Relaxed structures: AgIn with Cu on 2 of 10 Ag sites and Ga on 4 of 10 In sites

The cell and atoms relaxed within their starting symmetry. The learned potential PET-MAD chose the sites of any additives.

The crystal (Ag8Cu2Ga4In6), relaxed in r2SCAN:
{"group": "P-1", "cell": {"a": 7.038, "b": 7.227, "c": 7.883, "alpha": 83.27, "beta": 83.52, "gamma": 70.51}, "sites": [["Ag", "2i", 0.2128, 0.0973, 0.0978], ["Ag", "2i", 0.2337, 0.7431, 0.919], ["Ag", "2i", 0.2358, 0.9289, 0.4539], ["Ag", "2i", 0.3216, 0.4307, 0.1988], ["Cu", "2i", 0.3179, 0.2603, 0.5296], ["Ga", "1c", 0, 0.5, 0], ["Ga", "1h", 0.5, 0.5, 0.5], ["Ga", "2i", 0.4575, 0.9373, 0.7171], ["In", "2i", 0.0257, 0.1624, 0.7607], ["In", "2i", 0.0577, 0.6343, 0.6204], ["In", "2i", 0.4521, 0.2979, 0.8445]]}
